Relaxed surfaces of HfTa3Cu3O12 (R-3)

Miller indices refer to the conventional cell with roughly a = 10.7 Å, c = 6.5 Å. A slab's termination, or an adsorbate's site, needn't be the most stable one. Unless it was free, the lattice is the bulk crystal's, which may come from another functional.

A (02-21) slab (9 Cu, 3 Hf, 36 O and 9 Ta atoms, net moment 5.6 μB), relaxed in r2SCAN with the first 19 atoms held:
57
Lattice="7.582 0 0 -0.0405 7.5819 0 0 0 25.046" pbc="T T F"
O 3.83 2.397 11.32
O 2.327 7.515 11.291
O 5.206 7.57 11.294
O 3.751 5.173 11.367
Hf 1.875 1.885 11.8
Ta 5.666 1.885 11.8
Ta 1.855 5.676 11.8
Ta 5.646 5.676 11.8
O 7.541 6.18 12.232
O 7.502 1.374 12.279
O 1.383 3.838 12.309
O 6.086 3.783 12.306
O 5.125 6.146 13.635
O 5.153 1.443 13.69
Cu 7.542 3.771 13.695
O 2.348 6.098 13.7
Cu 3.73 7.562 13.695
Cu 7.521 7.562 13.695
O 2.376 1.395 13.755
O 5.627 3.485 7.298
O 0.061 5.568 7.347
O 1.936 3.59 7.365
O 0.032 1.542 7.508
O 5.4 7.481 7.671
O 2.118 7.419 7.818
Hf 5.718 5.493 7.967
Ta 5.782 1.777 8.061
Ta 1.829 1.853 8.078
Ta 1.809 5.541 8.05
O 3.728 5.189 8.427
O 3.796 1.883 8.558
O 1.336 2.319 9.802
O 1.338 5.281 9.84
Cu 3.732 0.322 9.87
O 6.212 2.212 9.861
Cu 3.797 3.765 9.854
Cu 7.52 3.778 9.927
O 6.143 5.233 9.882
O 6.157 3.703 14.997
O 1.395 3.751 14.997
O -0.008 6.145 14.975
O 7.538 1.375 15.056
Ta 5.753 1.867 15.647
Hf 5.731 5.642 15.658
Ta 1.822 1.926 15.758
Ta 1.752 5.583 15.767
O 3.738 2.33 16.061
O 3.67 5.213 16.12
O 5.547 0.012 16.211
O 1.925 7.553 16.19
Cu 3.712 7.498 16.616
Cu 4.489 3.758 17.201
O 1.155 2.444 17.36
O 5.94 2.448 17.448
O 1.081 5.113 17.371
O 5.901 4.987 17.555
Cu 7.38 3.751 17.656

A (10-11) slab (6 Cu, 2 Hf, 24 O and 6 Ta atoms, net moment 4 μB), relaxed in r2SCAN with the first 15 atoms held:
38
Lattice="6.5779 0 0 -2.2082 6.1962 0 0 0 25.0376" pbc="T T F"
O 6.051 0.469 11.129
Ta 1.104 1.566 11.15
Cu 4.393 1.566 11.15
Cu 0 4.664 11.15
Hf 3.289 4.664 11.15
O 2.735 2.662 11.171
O 0.054 2.934 12.178
O 1.589 5.249 12.191
O 1.67 0.653 12.847
O 4.411 4.475 12.888
O 4.362 1.612 13.162
Cu 0.023 0.033 13.823
Ta 3.312 0.033 13.823
Ta -1.081 3.131 13.823
O 0.054 4.65 14.485
O 2.425 1.25 7.54
O 4.016 3.486 7.534
O 0.074 4.569 7.878
Cu 2.319 3.02 8.337
Ta -1.113 3.173 8.57
Ta 0.979 6.168 8.583
O 4.578 1.395 9.116
O 2.339 4.786 9.3
O 0.673 2.367 9.39
O 2.163 0.147 10.148
O 5.017 4.062 10.138
O 0.078 1.752 14.762
O 2.771 5.544 14.757
O 4.386 3.314 15.403
O 2.836 1.02 15.45
Hf 1.062 1.604 16.479
Cu 4.393 1.68 16.534
Ta 3.167 4.831 16.496
O -1.665 5.799 16.9
O 2.192 3.269 16.992
Cu -0.86 4.161 17.28
O 2.208 6.12 17.342
O -0.544 2.353 17.399

A (5-3-22) slab (18 Cu, 6 Hf, 72 O and 18 Ta atoms, net moment 10 μB), relaxed in r2SCAN with the first 46 atoms held:
114
Lattice="10.6939 0 0 -5.3182 11.4 0 0 0 25.628" pbc="T T F"
O 2.711 3.202 10.978
O -0.908 7.145 11.075
O -1.57 9.943 11.083
Cu 5.404 2.521 11.154
O 7.06 6.5 11.225
Ta -2.602 8.221 11.154
Hf 2.745 8.221 11.154
O -4.295 9.298 11.233
O 8.098 1.84 11.331
O -1.565 4.61 11.888
O 4.487 7.413 11.947
O 10.09 0.037 12.035
Ta 0.072 5.686 12.048
Ta 5.419 5.686 12.048
Cu -2.587 11.386 12.048
Cu 2.76 11.386 12.048
O 6.351 3.959 12.149
O 0.748 11.336 12.061
O 1.708 6.762 12.208
O 2.739 9.532 12.765
O 4.439 2.075 12.863
Ta 2.745 3.152 12.942
Hf 8.092 3.152 12.942
O 3.777 4.873 12.871
Cu 5.433 8.852 12.942
O 1.713 1.43 13.012
O 1.052 4.228 13.021
O -2.567 8.171 13.118
O -0.86 2.344 13.735
O -1.536 10.941 13.675
Ta 0.072 0.617 13.836
Ta 5.419 0.617 13.836
Cu -2.587 6.317 13.836
Cu 2.76 6.317 13.836
O 6.095 6.266 13.848
O -0.575 6.367 13.823
O -4.314 10.29 13.936
O 7.055 1.693 13.996
O 8.086 4.463 14.553
Cu 0.086 3.782 14.729
O 4.468 8.405 14.65
Hf -2.573 9.482 14.729
Ta 2.774 9.482 14.729
O 3.806 11.203 14.659
O 1.742 7.76 14.8
O 1.08 10.558 14.808
O -1.43 7.725 6.603
O 1.995 8.39 7.214
Cu -0.027 8.787 7.315
O 0.95 5.396 7.432
O 6.61 5.535 7.469
O 3.982 5.863 7.483
O 2.543 0.603 7.777
Ta 2.346 6.64 7.773
Hf -2.591 6.889 7.815
Cu 0.665 0.85 8.106
O 4.138 3.188 8.175
Cu 2.097 10.01 8.196
O 9.128 3.034 8.315
Cu -2.693 10.19 8.375
O -4.635 10.344 8.44
O 1.096 2.724 8.451
Ta 5.313 4.589 8.48
O -0.752 10.145 8.518
Ta -0.073 4.248 8.613
O -1.495 5.596 8.753
O 7.041 0.322 9.015
O -2.821 8.335 9.159
O 9.733 0.801 9.343
Hf 2.908 1.906 9.279
Ta 8.087 1.837 9.432
O 6.658 3.339 9.376
O 2.452 6.799 9.597
O 4.61 1.139 10.099
O 4.777 5.27 10.147
O 3.932 9.5 10.065
Ta -0.005 10.68 10.2
Ta 5.409 10.669 10.246
O 0.567 4.761 10.278
Cu 7.961 4.877 10.256
O 1.228 9.275 10.303
O 1.775 0.451 10.445
Cu 2.663 5.002 10.355
O 2.706 3.07 14.913
O 3.743 5.796 15.428
O 4.81 1.557 15.491
O 0.875 1.063 15.642
Cu 2.865 1.25 15.62
O -0.909 8.603 15.678
O 1.007 5.143 15.762
Ta 0.253 6.958 15.822
Ta 5.296 6.964 15.8
O -3.827 8.229 15.781
O -2.237 10.864 16.238
O -1.034 3.201 16.327
Ta 7.998 4.478 16.414
O 6.361 5.384 16.503
Cu -2.498 7.255 16.59
O 2.85 9.396 16.703
Cu -0.443 10.25 16.699
Hf 2.735 4.428 16.815
O -1.383 5.814 16.861
Ta 0.099 1.944 17.14
Ta 5.53 1.982 17.172
O 7.205 2.904 17.249
O 0.918 7.605 17.368
O 4.664 7.568 17.381
Cu 3.735 10.741 17.544
O 4.218 3.151 17.645
Cu 2.799 7.624 17.552
O 5.462 0.287 17.843
O 1.458 2.983 17.768
O 2.745 5.834 18.042
O 9.931 0.782 18.246

A (12-32) slab (15 Cu, 5 Hf, 60 O and 15 Ta atoms, net moment 9 μB), relaxed in r2SCAN with the first 36 atoms held:
95
Lattice="7.582 0 0 -3.7505 12.0074 0 0 0 27.5842" pbc="T T F"
O 2.457 1.562 11.543
O 5.234 1.639 11.519
Hf 1.956 3.571 11.706
Ta 5.747 3.571 11.706
Cu 0.081 9.575 11.706
O -1.321 5.504 11.893
O 1.455 5.581 11.869
O 0.001 2.953 12.037
O -1.375 10.895 12.14
O 1.504 10.91 12.087
O 3.872 6.92 12.287
Cu 0.061 1.165 12.903
Cu 3.852 1.165 12.903
Ta -1.814 7.168 12.903
Ta 1.977 7.168 12.903
O 0.081 7.417 13.519
O 2.449 3.427 13.719
O 5.328 3.442 13.666
O 3.952 11.384 13.769
O -2.308 8.833 13.913
O 2.498 8.756 13.937
Cu 3.872 4.762 14.1
Ta -1.794 10.765 14.1
Hf 1.997 10.765 14.1
O 2.47 0.691 14.287
O 5.246 0.767 14.263
O 0.042 10.147 14.43
O 2.416 6.082 14.534
O 5.295 6.097 14.481
O 0.081 2.107 14.681
Ta 1.977 2.355 15.297
Ta 5.768 2.355 15.297
Cu 0.101 8.359 15.297
Cu 3.892 8.359 15.297
O 3.872 2.603 15.912
O -2.214 10.636 16.059
O 0.16 4.443 7.331
O 4.039 4.534 7.627
Ta 2.052 4.735 8.043
Ta 5.968 4.638 8.159
O 1.861 6.478 8.36
O 0.197 8.523 8.769
O 6.128 1.005 8.88
O 1.537 1.132 8.922
O -1.352 6.257 8.911
Cu 0.019 2.152 9.137
O 3.864 7.723 9.385
Ta 1.984 8.438 9.419
Hf -1.758 8.468 9.401
O 2.381 10.204 9.424
O -2.192 10.31 9.431
O 6.244 3.602 9.638
O 1.648 3.876 9.573
O 0.085 11.806 9.951
Ta 1.94 0.017 10.331
Ta 5.699 0.003 10.355
Cu 3.86 5.993 10.391
Cu 0.053 6.018 10.506
O 0.03 0.229 11.128
O 3.942 4.206 11.18
O 1.542 8.244 11.22
O -1.288 8.219 11.265
O 0.128 6.603 16.107
O 2.511 10.625 16.135
O 6.234 3.949 16.188
O 1.508 4.035 16.174
Ta 1.883 5.876 16.492
Cu -3.642 11.903 16.485
O -2.276 7.921 16.592
O 2.494 7.872 16.62
Hf -1.816 5.821 16.653
O 6.224 1.237 16.935
O 1.514 1.274 16.919
O 3.785 5.435 17.047
O 0.141 9.355 16.984
Ta -1.746 9.388 17.701
Ta 2.041 9.415 17.699
O 3.936 9.428 18.311
Cu 3.018 4.287 18.383
O 1.439 5.787 18.417
O -1.099 5.763 18.516
Hf 2.022 1.297 18.827
Ta 5.883 1.337 18.795
Cu 0.137 4.324 18.859
O -1.567 11.141 18.912
O 1.93 11.171 18.918
Cu 0.141 7.129 18.963
O 6.318 3.057 19.114
O 4.021 1.37 19.164
O 1.719 3.203 19.202
O -1.16 8.503 19.229
Cu 3.955 11.046 19.232
O 1.389 8.559 19.256
Cu 0.159 10.223 19.516
O 0.095 0.854 19.621
